Relaxed structures: amorphous CaTiO3 on 4H-SiC

The learned potential PET-MAD made the insulator by melting and quenching. DFT then relaxed each cell, the stacks only partly.

A periodic stack with two interfaces, and hydrogen caps where the channel is cut (C120Ca20H24O72Si120Ti20), relaxed in r2SCAN:
376
Lattice="9.2284 5.328 0 -9.2284 5.328 0 0 0 48.2486" pbc="T T T"
Si -4.613 2.671 0.032
Si -6.176 5.303 0.049
Si 9.223 5.328 0.036
Si 3.047 5.358 0.024
Si -4.638 7.917 0.003
Si 1.541 2.631 0.088
Si 1.533 7.999 0.07
C 4.609 4.428 0.538
C -3.065 1.794 0.588
C 1.531 4.439 0.599
C -4.599 4.451 0.581
C -1.528 4.461 0.608
C -3.068 7.112 0.589
C -0.02 7.118 0.576
C -0.001 1.769 0.65
C 7.69 4.463 0.654
C -6.158 7.076 0.682
C 3.08 7.116 0.664
C 1.522 9.764 0.67
Si -3.071 1.781 2.499
Si -0.004 1.773 2.525
Si -4.606 4.443 2.497
Si -1.536 4.447 2.487
Si 1.532 4.441 2.505
Si 4.615 4.434 2.487
Si 7.691 4.442 2.521
Si -6.151 7.096 2.542
Si -3.071 7.102 2.488
Si -0.011 7.104 2.487
Si 3.078 7.106 2.537
Si 1.532 9.768 2.538
C -1.538 0.888 3.142
C 1.538 0.888 3.142
C -6.152 3.552 3.142
C -3.076 3.552 3.142
C 0 3.552 3.142
C 3.076 3.552 3.142
C 6.152 3.552 3.142
C -4.614 6.216 3.142
C -1.538 6.216 3.142
C 1.538 6.216 3.142
C 4.614 6.216 3.142
C 0 8.88 3.142
Si -1.538 0.888 5.036
Si 1.538 0.888 5.036
Si -6.152 3.552 5.036
Si -3.076 3.552 5.036
Si 0 3.552 5.036
Si 3.076 3.552 5.036
Si 6.152 3.552 5.036
Si -4.614 6.216 5.036
Si -1.538 6.216 5.036
Si 1.538 6.216 5.036
Si 4.614 6.216 5.036
Si 0 8.88 5.036
C -3.076 1.776 5.666
C 0 1.776 5.666
C 3.076 1.776 5.666
C -7.69 4.44 5.666
C -4.614 4.44 5.666
C -1.538 4.44 5.666
C 1.538 4.44 5.666
C 4.614 4.44 5.666
C 7.69 4.44 5.666
C -3.076 7.104 5.666
C 0 7.104 5.666
C 3.076 7.104 5.666
Si -3.076 1.776 7.554
Si 0 1.776 7.554
Si 3.076 1.776 7.554
Si -7.69 4.44 7.554
Si -4.614 4.44 7.554
Si -1.538 4.44 7.554
Si 1.538 4.44 7.554
Si 4.614 4.44 7.554
Si 7.69 4.44 7.554
Si -3.076 7.104 7.554
Si 0 7.104 7.554
Si 3.076 7.104 7.554
C 0 0 8.178
C -4.614 2.664 8.178
C -1.538 2.664 8.178
C 1.538 2.664 8.178
C 4.614 2.664 8.178
C -6.152 5.328 8.178
C -3.076 5.328 8.178
C 0 5.328 8.178
C 3.076 5.328 8.178
C 6.152 5.328 8.178
C -1.538 7.992 8.178
C 1.538 7.992 8.178
Si 0 0 10.071
Si -4.614 2.664 10.071
Si -1.538 2.664 10.071
Si 1.538 2.664 10.071
Si 4.614 2.664 10.071
Si -6.152 5.328 10.071
Si -3.076 5.328 10.071
Si 0 5.328 10.071
Si 3.076 5.328 10.071
Si 6.152 5.328 10.071
Si -1.538 7.992 10.071
Si 1.538 7.992 10.071
C -3.076 1.776 10.702
C 0 1.776 10.702
C 3.076 1.776 10.702
C -7.69 4.44 10.702
C -4.614 4.44 10.702
C -1.538 4.44 10.702
C 1.538 4.44 10.702
C 4.614 4.44 10.702
C 7.69 4.44 10.702
C -3.076 7.104 10.702
C 0 7.104 10.702
C 3.076 7.104 10.702
H -3.076 1.776 11.772
H 0 1.776 11.772
H 3.076 1.776 11.772
H -7.69 4.44 11.772
H -4.614 4.44 11.772
H -1.538 4.44 11.772
H 1.538 4.44 11.772
H 4.614 4.44 11.772
H 7.69 4.44 11.772
H -3.076 7.104 11.772
H 0 7.104 11.772
H 3.076 7.104 11.772
H -3.076 1.776 15.632
H 0 1.776 15.632
H 3.076 1.776 15.632
H -7.69 4.44 15.632
H -4.614 4.44 15.632
H -1.538 4.44 15.632
H 1.538 4.44 15.632
H 4.614 4.44 15.632
H 7.69 4.44 15.632
H -3.076 7.104 15.632
H 0 7.104 15.632
H 3.076 7.104 15.632
C -3.076 1.776 16.702
C 0 1.776 16.702
C 3.076 1.776 16.702
C -7.69 4.44 16.702
C -4.614 4.44 16.702
C -1.538 4.44 16.702
C 1.538 4.44 16.702
C 4.614 4.44 16.702
C 7.69 4.44 16.702
C -3.076 7.104 16.702
C 0 7.104 16.702
C 3.076 7.104 16.702
Si 0 0 17.333
Si -4.614 2.664 17.333
Si -1.538 2.664 17.333
Si 1.538 2.664 17.333
Si 4.614 2.664 17.333
Si -6.152 5.328 17.333
Si -3.076 5.328 17.333
Si 0 5.328 17.333
Si 3.076 5.328 17.333
Si 6.152 5.328 17.333
Si -1.538 7.992 17.333
Si 1.538 7.992 17.333
C 0 0 19.227
C -4.614 2.664 19.227
C -1.538 2.664 19.227
C 1.538 2.664 19.227
C 4.614 2.664 19.227
C -6.152 5.328 19.227
C -3.076 5.328 19.227
C 0 5.328 19.227
C 3.076 5.328 19.227
C 6.152 5.328 19.227
C -1.538 7.992 19.227
C 1.538 7.992 19.227
Si -3.076 1.776 19.85
Si 0 1.776 19.85
Si 3.076 1.776 19.85
Si -7.69 4.44 19.85
Si -4.614 4.44 19.85
Si -1.538 4.44 19.85
Si 1.538 4.44 19.85
Si 4.614 4.44 19.85
Si 7.69 4.44 19.85
Si -3.076 7.104 19.85
Si 0 7.104 19.85
Si 3.076 7.104 19.85
C -3.076 1.776 21.738
C 0 1.776 21.738
C 3.076 1.776 21.738
C -7.69 4.44 21.738
C -4.614 4.44 21.738
C -1.538 4.44 21.738
C 1.538 4.44 21.738
C 4.614 4.44 21.738
C 7.69 4.44 21.738
C -3.076 7.104 21.738
C 0 7.104 21.738
C 3.076 7.104 21.738
Si -1.538 0.888 22.369
Si 1.538 0.888 22.369
Si -6.152 3.552 22.369
Si -3.076 3.552 22.369
Si 0 3.552 22.369
Si 3.076 3.552 22.369
Si 6.152 3.552 22.369
Si -4.614 6.216 22.369
Si -1.538 6.216 22.369
Si 1.538 6.216 22.369
Si 4.614 6.216 22.369
Si 0 8.88 22.369
C -1.538 0.888 24.262
C 1.538 0.888 24.262
C -6.152 3.552 24.262
C -3.076 3.552 24.262
C 0 3.552 24.262
C 3.076 3.552 24.262
C 6.152 3.552 24.262
C -4.614 6.216 24.262
C -1.538 6.216 24.262
C 1.538 6.216 24.262
C 4.614 6.216 24.262
C 0 8.88 24.262
Si -3.072 1.777 24.871
Si 0.003 1.78 24.907
Si -4.613 4.436 24.904
Si -1.539 4.436 24.911
Si 1.54 4.43 24.906
Si 4.613 4.446 24.856
Si -6.146 7.101 24.909
Si -3.072 7.096 24.881
Si -0.003 7.097 24.909
Si 3.069 7.105 24.881
Si -1.534 9.766 24.884
Si 1.528 9.767 24.911
C -3.069 1.773 26.748
C 4.618 4.469 26.722
C 0.006 1.786 26.802
C -4.614 4.417 26.807
C -1.542 4.428 26.818
C 1.556 4.408 26.804
C -6.118 7.09 26.811
C -3.063 7.093 26.754
C -0.01 7.078 26.815
C 3.056 7.104 26.762
C -1.538 9.761 26.781
C 1.501 9.759 26.82
Si 4.662 2.71 27.336
Si 6.155 5.335 27.309
Si -0.03 0.027 27.439
Si -1.543 2.652 27.422
Si -6.169 5.288 27.431
Si -3.079 5.328 27.428
Si 3.078 5.328 27.354
Si -1.544 7.982 27.397
Si 1.518 7.97 27.428
Si 4.605 7.954 27.365
Si 1.571 2.622 27.483
Si 0.021 5.28 27.454
O 4.896 2.933 28.944
O -6.218 5.22 29.044
O 3.2 5.357 29.013
O 6.167 5.362 29.012
O 4.626 7.738 29
O -0.212 0.187 29.085
O -1.672 2.519 29.081
O 1.653 2.514 29.107
O 0.085 5.183 29.065
O -3.103 5.393 29.079
O 1.498 7.869 29.066
O -1.643 8.054 29.061
Ti 4.516 6.161 30.132
Ca -4.866 6.524 30.097
Ti -1.568 1.01 30.241
Ti 6.324 3.663 30.174
Ca 1.7 4.263 30.409
Ca -1.321 6.157 30.42
Ca -3.494 3.701 30.513
Ca -7.7 5.929 30.582
Ti 1.662 7.663 30.867
O 4.794 4.559 31.137
O 7.537 4.61 31.171
O 6.059 6.915 31.167
O 3.367 6.965 31.353
O -3.229 7.58 31.429
O -0.403 1.595 31.646
O 0.617 6.381 31.643
O 1.229 9.182 31.581
O 3.051 2.659 31.775
O -5.028 4.985 31.762
O -1.595 4.322 31.896
Ti 4.621 2.989 32.501
Ti -1.053 2.926 32.819
Ca -0.183 10.031 33.084
Ca 4.687 6.634 33.19
O -7.342 5.786 33.316
Ti -5.66 5.216 33.385
O 0.322 3.469 33.823
O 4.982 4.37 33.765
Ca 0.096 5.823 33.819
O -2.486 2.256 33.9
O -4.773 6.912 33.862
O -5.604 3.376 33.999
O 0.502 8.285 34.649
Ca 2.164 2.225 34.735
O 2.346 6.197 34.655
Ti 2.263 7.932 34.96
O -1.761 5.481 35.248
O 8.197 5.548 35.163
Ti -2.203 1.492 35.538
Ti 5.119 4.224 35.594
O -6.005 5.633 35.874
O 5.392 6.023 36.036
Ca -3.772 6.411 36.033
O 3.529 3.602 36.135
O -2.82 8.475 36.193
Ca -0.604 9.133 36.47
O -1.587 2.741 36.672
Ti -1.392 4.593 36.74
O 2.662 8.045 36.799
Ca 2.438 5.427 36.936
Ti -6.526 4.632 37.292
O 0.288 4.99 37.281
O -8.219 4.797 37.692
O -2.649 5.261 37.886
O -5.24 4.571 38.594
Ca 3.625 7.612 38.995
O 2.569 5.657 39.21
Ca 0.453 4.88 39.524
Ti -3.383 4.625 39.685
O -3.533 2.848 39.893
O -1.667 5.039 40.529
O -4.304 4.792 41.23
O 3.045 7.835 41.334
Ca 3.061 5.508 41.491
Ti -4.434 2.962 41.66
O 0.878 4.993 41.732
O 5.264 6.201 41.701
Ti -0.823 5.358 42.269
Ca 1.014 8.437 42.652
O -0.712 7.038 42.795
O -3.71 2.846 43.29
Ti 5.789 6.205 43.422
O -1.252 4.571 43.85
O 6.264 4.444 44.055
O -1.772 1.249 44.339
O 4.093 6.177 44.271
O 2.828 3.09 44.435
O -7.235 5.824 44.429
O 2.412 8.38 44.378
O -0.1 9.425 44.39
Ca 0.3 3.53 45.205
Ti 7.657 4.976 45.238
Ca -1.377 6.571 45.224
Ca -2.901 3.526 45.27
Ti 1.451 9.757 45.443
Ca 4.512 4.271 45.454
Ti 2.862 1.748 45.557
Ti 3.17 7.199 45.609
O -2.967 5.372 46.522
O 0.039 5.36 46.525
O -1.353 2.74 46.61
O 6.283 5.333 46.594
O 3.011 5.574 46.618
O -4.84 7.713 46.612
O 4.527 7.967 46.578
O -1.619 8.266 46.562
O 0.015 10.567 46.618
O 1.586 2.482 46.691
O -6.348 5.283 46.658
O 1.693 8.069 46.665
Si -3.04 5.35 48.145
Si -1.493 2.697 48.211
Si -0.006 5.34 48.154
Si 6.187 5.342 48.237
Si -1.56 8.059 48.175

A periodic stack with two interfaces, and hydrogen caps where the channel is cut (C120Ca20H24O72Si120Ti20), relaxed in r2SCAN:
376
Lattice="9.2284 5.328 0 -9.2284 5.328 0 0 0 45.5474" pbc="T T T"
Si -1.553 7.981 0.032
Si -6.179 5.31 0.102
Si 6.154 5.329 0.056
Si -4.58 8.005 0.124
C -3.076 1.791 0.574
C 0.031 1.795 0.573
C -1.551 4.424 0.56
C 1.558 4.429 0.587
C 0.002 7.094 0.575
C 3.075 7.11 0.57
C -1.535 9.766 0.628
C 1.505 9.761 0.611
C -4.618 4.449 0.664
C 4.62 4.456 0.657
C -6.12 7.093 0.656
C -3.063 7.084 0.658
Si -3.076 1.78 2.499
Si 0.007 1.784 2.485
Si -4.613 4.44 2.534
Si -1.541 4.433 2.486
Si 1.542 4.437 2.486
Si 4.613 4.448 2.529
Si -6.15 7.103 2.538
Si -3.071 7.095 2.536
Si 0.004 7.102 2.491
Si 3.073 7.104 2.481
Si -1.534 9.766 2.515
Si 1.527 9.762 2.505
C -1.538 0.888 3.142
C 1.538 0.888 3.142
C -6.152 3.552 3.142
C -3.076 3.552 3.142
C 0 3.552 3.142
C 3.076 3.552 3.142
C 6.152 3.552 3.142
C -4.614 6.216 3.142
C -1.538 6.216 3.142
C 1.538 6.216 3.142
C 4.614 6.216 3.142
C 0 8.88 3.142
Si -1.538 0.888 5.036
Si 1.538 0.888 5.036
Si -6.152 3.552 5.036
Si -3.076 3.552 5.036
Si 0 3.552 5.036
Si 3.076 3.552 5.036
Si 6.152 3.552 5.036
Si -4.614 6.216 5.036
Si -1.538 6.216 5.036
Si 1.538 6.216 5.036
Si 4.614 6.216 5.036
Si 0 8.88 5.036
C -3.076 1.776 5.666
C 0 1.776 5.666
C 3.076 1.776 5.666
C -7.69 4.44 5.666
C -4.614 4.44 5.666
C -1.538 4.44 5.666
C 1.538 4.44 5.666
C 4.614 4.44 5.666
C 7.69 4.44 5.666
C -3.076 7.104 5.666
C 0 7.104 5.666
C 3.076 7.104 5.666
Si -3.076 1.776 7.554
Si 0 1.776 7.554
Si 3.076 1.776 7.554
Si -7.69 4.44 7.554
Si -4.614 4.44 7.554
Si -1.538 4.44 7.554
Si 1.538 4.44 7.554
Si 4.614 4.44 7.554
Si 7.69 4.44 7.554
Si -3.076 7.104 7.554
Si 0 7.104 7.554
Si 3.076 7.104 7.554
C 0 0 8.178
C -4.614 2.664 8.178
C -1.538 2.664 8.178
C 1.538 2.664 8.178
C 4.614 2.664 8.178
C -6.152 5.328 8.178
C -3.076 5.328 8.178
C 0 5.328 8.178
C 3.076 5.328 8.178
C 6.152 5.328 8.178
C -1.538 7.992 8.178
C 1.538 7.992 8.178
Si 0 0 10.071
Si -4.614 2.664 10.071
Si -1.538 2.664 10.071
Si 1.538 2.664 10.071
Si 4.614 2.664 10.071
Si -6.152 5.328 10.071
Si -3.076 5.328 10.071
Si 0 5.328 10.071
Si 3.076 5.328 10.071
Si 6.152 5.328 10.071
Si -1.538 7.992 10.071
Si 1.538 7.992 10.071
C -3.076 1.776 10.702
C 0 1.776 10.702
C 3.076 1.776 10.702
C -7.69 4.44 10.702
C -4.614 4.44 10.702
C -1.538 4.44 10.702
C 1.538 4.44 10.702
C 4.614 4.44 10.702
C 7.69 4.44 10.702
C -3.076 7.104 10.702
C 0 7.104 10.702
C 3.076 7.104 10.702
H -3.076 1.776 11.772
H 0 1.776 11.772
H 3.076 1.776 11.772
H -7.69 4.44 11.772
H -4.614 4.44 11.772
H -1.538 4.44 11.772
H 1.538 4.44 11.772
H 4.614 4.44 11.772
H 7.69 4.44 11.772
H -3.076 7.104 11.772
H 0 7.104 11.772
H 3.076 7.104 11.772
H -3.076 1.776 15.632
H 0 1.776 15.632
H 3.076 1.776 15.632
H -7.69 4.44 15.632
H -4.614 4.44 15.632
H -1.538 4.44 15.632
H 1.538 4.44 15.632
H 4.614 4.44 15.632
H 7.69 4.44 15.632
H -3.076 7.104 15.632
H 0 7.104 15.632
H 3.076 7.104 15.632
C -3.076 1.776 16.702
C 0 1.776 16.702
C 3.076 1.776 16.702
C -7.69 4.44 16.702
C -4.614 4.44 16.702
C -1.538 4.44 16.702
C 1.538 4.44 16.702
C 4.614 4.44 16.702
C 7.69 4.44 16.702
C -3.076 7.104 16.702
C 0 7.104 16.702
C 3.076 7.104 16.702
Si 0 0 17.333
Si -4.614 2.664 17.333
Si -1.538 2.664 17.333
Si 1.538 2.664 17.333
Si 4.614 2.664 17.333
Si -6.152 5.328 17.333
Si -3.076 5.328 17.333
Si 0 5.328 17.333
Si 3.076 5.328 17.333
Si 6.152 5.328 17.333
Si -1.538 7.992 17.333
Si 1.538 7.992 17.333
C 0 0 19.227
C -4.614 2.664 19.227
C -1.538 2.664 19.227
C 1.538 2.664 19.227
C 4.614 2.664 19.227
C -6.152 5.328 19.227
C -3.076 5.328 19.227
C 0 5.328 19.227
C 3.076 5.328 19.227
C 6.152 5.328 19.227
C -1.538 7.992 19.227
C 1.538 7.992 19.227
Si -3.076 1.776 19.85
Si 0 1.776 19.85
Si 3.076 1.776 19.85
Si -7.69 4.44 19.85
Si -4.614 4.44 19.85
Si -1.538 4.44 19.85
Si 1.538 4.44 19.85
Si 4.614 4.44 19.85
Si 7.69 4.44 19.85
Si -3.076 7.104 19.85
Si 0 7.104 19.85
Si 3.076 7.104 19.85
C -3.076 1.776 21.738
C 0 1.776 21.738
C 3.076 1.776 21.738
C -7.69 4.44 21.738
C -4.614 4.44 21.738
C -1.538 4.44 21.738
C 1.538 4.44 21.738
C 4.614 4.44 21.738
C 7.69 4.44 21.738
C -3.076 7.104 21.738
C 0 7.104 21.738
C 3.076 7.104 21.738
Si -1.538 0.888 22.369
Si 1.538 0.888 22.369
Si -6.152 3.552 22.369
Si -3.076 3.552 22.369
Si 0 3.552 22.369
Si 3.076 3.552 22.369
Si 6.152 3.552 22.369
Si -4.614 6.216 22.369
Si -1.538 6.216 22.369
Si 1.538 6.216 22.369
Si 4.614 6.216 22.369
Si 0 8.88 22.369
C -1.538 0.888 24.262
C 1.538 0.888 24.262
C -6.152 3.552 24.262
C -3.076 3.552 24.262
C 0 3.552 24.262
C 3.076 3.552 24.262
C 6.152 3.552 24.262
C -4.614 6.216 24.262
C -1.538 6.216 24.262
C 1.538 6.216 24.262
C 4.614 6.216 24.262
C 0 8.88 24.262
Si 0.002 1.766 24.891
Si -4.617 4.446 24.902
Si -1.543 4.439 24.879
Si 1.544 4.44 24.874
Si 4.616 4.436 24.92
Si 7.686 4.442 24.93
Si -6.148 7.098 24.899
Si -3.077 7.102 24.924
Si -0.006 7.106 24.898
Si 3.075 7.109 24.878
Si 6.153 7.101 24.891
Si 1.536 9.763 24.89
C 0.009 1.756 26.793
C -1.54 4.426 26.758
C 1.547 4.442 26.758
C 4.603 4.438 26.834
C -4.622 4.454 26.794
C 7.681 4.453 26.849
C -6.148 7.085 26.796
C -3.08 7.094 26.82
C -0.017 7.103 26.807
C 3.072 7.123 26.756
C 6.149 7.104 26.795
C 1.526 9.748 26.769
Si -1.538 2.652 27.349
Si 1.561 2.656 27.348
Si -0.006 5.315 27.318
Si -4.614 2.686 27.355
Si -6.188 5.302 27.429
Si 3.064 5.362 27.396
Si 1.525 7.987 27.397
Si -3.065 5.309 27.48
Si 6.129 5.342 27.495
Si -4.617 7.971 27.477
Si -1.569 7.994 27.491
Si 0.028 10.629 27.463
O -1.43 2.675 29.041
O 1.492 2.75 29.018
O 0.005 5.176 28.998
O 3.011 5.563 29.032
O 4.594 7.983 29.021
O -9.048 5.233 29.112
O -6.319 5.248 29.065
O -3.033 5.199 29.082
O 6.062 5.434 29.134
O -4.676 7.931 29.104
O -1.54 8.023 29.11
O 1.555 7.96 29.067
Ti 0.049 3.51 29.75
Ti 3.217 7.3 30.021
Ca -4.588 6.021 30.293
Ca 4.357 4.38 30.41
Ca 7.638 4.56 30.427
Ca -0.149 6.966 30.443
Ti -7.674 4.647 30.465
Ca -2.991 2.207 30.794
O 2.927 8.814 31.129
O 4.271 6.494 31.242
O 0.233 9.027 31.426
O -0.014 3.582 31.529
O -7.501 6.113 31.621
O 1.616 5.982 31.668
O -1.132 1.109 31.805
O 5.966 4.132 32.215
O -3.955 6.182 32.521
Ti 0.26 1.787 32.63
O -0.947 5.963 32.675
Ti 0.753 4.99 32.816
O -3.617 2.876 33.13
Ca 3.302 7.248 33.135
O 1.826 3.264 33.189
Ti -2.514 6.417 33.52
Ca -6.142 6 33.609
Ca -0.08 9.255 33.664
Ti 5.729 4.036 33.945
O -0.791 2.966 34.017
O 2.175 9.068 33.956
O 0.611 0.737 34.102
O 4.324 2.817 34.339
Ti -2.482 3.443 34.327
O 4.255 5.349 34.4
O 1.614 5.565 34.353
O -2.091 8.035 34.357
Ti 2.816 3.974 34.58
O -2.681 5.234 34.939
O 6.706 5.341 35.049
Ti 2.369 8.994 35.712
Ca -0.735 1.298 35.805
Ti 5.227 6.387 35.752
O 3.58 7.58 35.764
O -2.827 2.596 35.962
O -5.985 5.245 35.971
O 2.313 3.599 36.224
O 0.557 8.853 36.247
Ca -1.233 7.107 36.9
Ca 2.419 5.861 37.024
Ca -4.013 4.553 37.085
O 4.88 5.714 37.296
Ca 2.615 1.674 37.419
O 0.471 0.616 37.625
O 0.345 5.857 37.879
O -2.633 5.886 38.185
Ti 0.651 9.439 38.24
O 2.221 8.472 38.27
Ca -1.093 4.357 38.849
O -0.501 8.196 38.831
O -1.524 1.92 38.879
O 3.825 3.092 38.897
O -5.487 5.525 38.871
O -4.354 3.14 38.951
O 1.035 2.944 39.081
O 2.529 5.724 39.416
Ca 5.665 6.448 39.377
Ti 0.061 1.404 39.492
Ti -5.796 3.926 39.577
Ti 0.766 6.693 39.623
Ti 2.509 3.908 39.712
Ca -3.984 6.953 39.831
O -8.256 5.046 39.881
O -0.221 5.543 40.623
O 1.376 7.715 41.013
O -0.293 1.614 41.375
O 2.395 3.601 41.481
O -5.517 3.833 41.464
O 5.11 3.353 41.61
O 6.079 6.687 41.605
O -5.257 6.382 41.898
O -1.542 9.755 41.882
Ca 1.155 9.936 42.229
Ti -1.704 1.03 42.544
Ca 0.321 3.542 42.542
Ca 3.321 6.987 42.489
Ti 3.555 2.643 42.631
Ca -0.145 6.976 42.604
Ti 6.374 3.751 42.884
Ti -4.815 4.705 42.995
O -1.495 2.517 43.801
O 1.503 8.018 43.806
O -0.119 0.094 43.869
O 1.93 2.579 43.863
O -4.687 2.966 43.892
O -0.014 5.243 43.882
O -3.301 5.325 43.865
O 3.184 5.283 43.851
O 6.226 5.301 43.922
O -1.712 7.956 43.913
O 4.79 2.778 44.029
O -6.229 5.232 43.982
Si -0.015 0.021 45.484
Si -1.52 2.645 45.464
Si -4.628 2.703 45.535
Si 1.621 2.651 45.504
Si -3.098 5.326 45.53
Si 0.009 5.299 45.502
Si 3.094 5.322 45.457
Si 1.533 7.997 45.452
